Relaxed crystal structures

Sr(NH2)2 (P21/c), relaxed in r2SCAN+rVV10:
{"group": "P2_1/c", "cell": {"a": 6.667, "b": 7.628, "c": 6.57, "beta": 109.17}, "sites": [["Sr", "4e", 0.2495, 0.1219, 0.0021], ["N", "4e", 0.0119, 0.6475, 0.2783], ["N", "4e", 0.4734, 0.1116, 0.7444], ["H", "4e", 0.0525, 0.6036, 0.1498], ["H", "4e", 0.1257, 0.7402, 0.3455], ["H", "4e", 0.3972, 0.6736, 0.7736], ["H", "4e", 0.4281, 0.0264, 0.6168]]}

Sr2RuH6 (Fm-3m), relaxed in r2SCAN+rVV10:
{"group": "Fm-3m", "cell": {"a": 7.555}, "sites": [["Ru", "4a", 0, 0, 0], ["Sr", "8c", 0.25, 0.25, 0.25], ["H", "24e", 0.2273, 0, 0]]}

SrMgH4 (Cmc21), relaxed in r2SCAN+rVV10:
{"group": "Cmc2_1", "cell": {"a": 3.956, "b": 13.431, "c": 5.527}, "sites": [["Sr", "4a", 0, 0.8491, 0.454], ["Mg", "4a", 0, 0.4148, -0.0036], ["H", "4a", 0, 0.2995, 0.2011], ["H", "4a", 0, 0.3327, 0.7199], ["H", "4a", 0, 0.4617, 0.3374], ["H", "4a", 0, 0.9248, 0.023]]}

CsSrH3 (Pm-3m), relaxed in r2SCAN+rVV10:
{"group": "Pm-3m", "cell": {"a": 4.83}, "sites": [["Cs", "1a", 0, 0, 0], ["Sr", "1b", 0.5, 0.5, 0.5], ["H", "3c", 0, 0.5, 0.5]]}

Sr(NH3)2Te (Fddd), relaxed in r2SCAN+rVV10:
{"group": "Fddd", "origin": 1, "cell": {"a": 13.391, "b": 14.879, "c": 11.822}, "sites": [["Sr", "16e", 0.1708, 0, 0], ["Te", "16f", 0, 0.1694, 0], ["N", "32h", 0.2662, 0.1416, -0.0841], ["H", "32h", 0.3142, 0.181, -0.0394], ["H", "32h", 0.2006, 0.1764, -0.089], ["H", "32h", 0.2939, 0.1361, -0.1637]]}

Sr(NH3)2Te (C2/c), relaxed in r2SCAN+rVV10:
{"group": "C2/c", "cell": {"a": 12.018, "b": 13.285, "c": 8.162, "beta": 124.11}, "sites": [["Sr", "4e", 0, 0.0641, 0.25], ["Sr", "4e", 0, 0.7097, 0.25], ["N", "8f", 0.0261, 0.3827, 0.0597], ["N", "8f", 0.1788, 0.1758, 0.5651], ["H", "8f", 0.043, 0.3236, 0.1499], ["H", "8f", 0.0644, 0.4131, 0.4843], ["H", "8f", 0.0985, 0.435, 0.1439], ["H", "8f", 0.1819, 0.1296, 0.6679], ["H", "8f", 0.2126, 0.244, 0.6357], ["H", "8f", 0.247, 0.3505, 0.4482], ["Te", "8f", 0.1935, 0.1066, 0.0829]]}

SrPtH4 (P4/mmm), relaxed in r2SCAN+rVV10:
{"group": "P4/mmm", "cell": {"a": 4.57, "c": 3.644}, "sites": [["Pt", "1a", 0, 0, 0], ["Sr", "1d", 0.5, 0.5, 0.5], ["H", "4j", 0.2507, 0.2507, 0]]}

SrPtH4 (C2/c), relaxed in r2SCAN+rVV10:
{"group": "C2/c", "cell": {"a": 8.587, "b": 4.691, "c": 7.505, "beta": 108.24}, "sites": [["Sr", "4e", 0, 0.215, 0.25], ["Pt", "4c", 0.25, 0.25, 0], ["H", "8f", 0.0513, 0.2983, 0.9246], ["H", "8f", 0.2166, 0.0369, 0.6087]]}

SrPdH4 (C2/c), relaxed in r2SCAN+rVV10:
{"group": "C2/c", "cell": {"a": 8.8, "b": 4.683, "c": 7.322, "beta": 108.54}, "sites": [["Sr", "4e", 0, 0.2147, 0.25], ["Pd", "4c", 0.25, 0.25, 0], ["H", "8f", 0.0563, 0.299, 0.927], ["H", "8f", 0.2186, 0.0352, 0.6141]]}

BaSr2Pt3H12 (C2/c), relaxed in r2SCAN+rVV10:
{"group": "C2/c", "cell": {"a": 8.676, "b": 14.346, "c": 7.682, "beta": 108.28}, "sites": [["Ba", "4e", 0, 0.0703, 0.25], ["Sr", "4e", 0, 0.4044, 0.25], ["Sr", "4e", 0, 0.7379, 0.25], ["Pt", "8f", 0.2587, 0.0865, -0.002], ["Pt", "4d", 0.25, 0.75, 0], ["H", "8f", 0.0615, 0.1045, 0.9231], ["H", "8f", 0.0455, 0.4309, 0.9268], ["H", "8f", 0.0527, 0.7636, 0.925], ["H", "8f", 0.2259, 0.0096, 0.5997], ["H", "8f", 0.2132, 0.3413, 0.6099], ["H", "8f", 0.2085, 0.6816, 0.6034]]}

SrAlH5 (P212121), relaxed in r2SCAN+rVV10:
{"group": "P2_12_12_1", "cell": {"a": 12.595, "b": 5.174, "c": 4.444}, "sites": [["Sr", "4a", 0.9084, 0.1053, 0.0365], ["Al", "4a", 0.1655, 0.1185, 0.0726], ["H", "4a", 0.7622, 0.8574, 0.2731], ["H", "4a", 0.0795, 0.3405, 0.9214], ["H", "4a", 0.0918, 0.8642, 0.9438], ["H", "4a", 0.0792, 0.1147, 0.3768], ["H", "4a", 0.2547, 0.1166, 0.768]]}

SrPtH4 (I4/mcm), relaxed in r2SCAN+rVV10:
{"group": "I4/mcm", "cell": {"a": 5.695, "c": 8.951}, "sites": [["Sr", "4a", 0, 0, 0.25], ["Pt", "4d", 0, 0.5, 0], ["H", "16l", 0.1471, 0.6471, 0.1255]]}

SrPtH4 (Immm), relaxed in r2SCAN+rVV10:
{"group": "Immm", "cell": {"a": 4.898, "b": 4.207, "c": 7.02}, "sites": [["Pt", "2a", 0, 0, 0], ["Sr", "2c", 0.5, 0.5, 0], ["H", "8m", 0.241, 0, 0.1617]]}
